Relaxed surfaces of GaSn2Sb (I-42d)

Miller indices refer to the conventional cell with roughly a = 6.4 Å, c = 13.0 Å. A slab's termination, or an adsorbate's site, needn't be the most stable one. Unless it was free, the lattice is the bulk crystal's, which may come from another functional.

A (001) slab with O added as an adsorbate (4 Ga, 1 O, 4 Sb and 8 Sn atoms), relaxed in RPBE with the first 10 atoms held:
17
Lattice="6.5235 0 0 0 6.5235 0 0 0 25.759" pbc="T T F"
Sn 4.204 1.778 5.63
Sn 1.976 3.655 6.614
Ga 5.971 2.992 7.404
Sb 3.106 6.293 7.579
Sn 1.447 1.631 9.17
Sn 5.076 4.893 9.17
Ga 0 0 10.81
Sb 3.262 3.262 10.81
Sn 4.893 1.447 12.449
Sn 1.631 5.076 12.449
Ga 3.227 0.134 14.101
Sb 6.456 3.244 14.07
Sn 4.969 5.246 15.721
Sn 1.658 1.579 15.818
Ga 2.089 4.041 16.983
O 3.893 4.234 17.113
Sb 0.424 6.142 17.607

A (001) slab with O added as an adsorbate (4 Ga, 1 O, 4 Sb and 8 Sn atoms), relaxed in RPBE with the first 10 atoms held:
17
Lattice="6.5235 0 0 0 6.5235 0 0 0 25.759" pbc="T T F"
Sb 0.543 6 5.754
Ga 2.467 4.098 6.509
Sn 1.763 1.557 7.478
Sn 4.913 5.062 7.488
Ga 3.262 0 9.17
Sb 0 3.262 9.17
Sn 4.893 1.447 10.81
Sn 1.631 5.076 10.81
Ga 0 0 12.449
Sb 3.262 3.262 12.449
Sn 1.777 1.278 14.044
Sn 5.104 4.902 14.108
O 1.024 2.549 15.506
Sb 3.303 6.276 15.927
Ga 5.753 3.11 16.067
Sn 1.864 3.751 17.143
Sn 4.167 1.839 17.906

A (001) slab (4 Ga, 4 Sb and 8 Sn atoms), relaxed in RPBE with the first 10 atoms held:
16
Lattice="6.5235 0 0 0 6.5235 0 0 0 25.759" pbc="T T F"
Sn 4.204 1.778 5.63
Sn 1.976 3.655 6.614
Ga 5.971 2.992 7.404
Sb 3.106 6.293 7.579
Sn 1.447 1.631 9.17
Sn 5.076 4.893 9.17
Ga 0 0 10.81
Sb 3.262 3.262 10.81
Sn 4.893 1.447 12.449
Sn 1.631 5.076 12.449
Ga 3.283 0.074 14.096
Sb 6.448 3.242 14.094
Sn 1.717 1.566 15.776
Sn 4.869 5.075 15.766
Ga 2.429 4.098 16.731
Sb 0.516 5.997 17.497

A (001) slab with CO added as an adsorbate (1 C, 4 Ga, 1 O, 4 Sb and 8 Sn atoms), relaxed in RPBE with the first 10 atoms held:
18
Lattice="6.5235 0 0 0 6.5235 0 0 0 25.759" pbc="T T F"
Sn 4.204 1.778 5.63
Sn 1.976 3.655 6.614
Ga 5.971 2.992 7.404
Sb 3.106 6.293 7.579
Sn 1.447 1.631 9.17
Sn 5.076 4.893 9.17
Ga 0 0 10.81
Sb 3.262 3.262 10.81
Sn 4.893 1.447 12.449
Sn 1.631 5.076 12.449
Ga 3.274 0.091 14.089
Sb 6.434 3.239 14.09
Sn 4.855 5.084 15.742
Sn 1.698 1.578 15.765
Ga 2.45 4.065 16.813
Sb 0.518 5.986 17.495
C 3.083 3.503 18.793
O 3.606 3.125 19.745

A (001) slab with CO added as an adsorbate (1 C, 4 Ga, 1 O, 4 Sb and 8 Sn atoms), relaxed in RPBE with the first 10 atoms held:
18
Lattice="6.5235 0 0 0 6.5235 0 0 0 25.759" pbc="T T F"
Sb 0.543 6 5.754
Ga 2.467 4.098 6.509
Sn 1.763 1.557 7.478
Sn 4.913 5.062 7.488
Ga 3.262 0 9.17
Sb 0 3.262 9.17
Sn 4.893 1.447 10.81
Sn 1.631 5.076 10.81
Ga 0 0 12.449
Sb 3.262 3.262 12.449
Sn 1.412 1.586 14.104
Sn 5.171 4.876 14.083
Sb 3.378 0.052 15.7
Ga 6.264 3.041 15.826
Sn 2.257 4.007 16.762
Sn 4.452 2.046 17.701
C 1.857 4.989 18.889
O 1.441 5.395 19.881
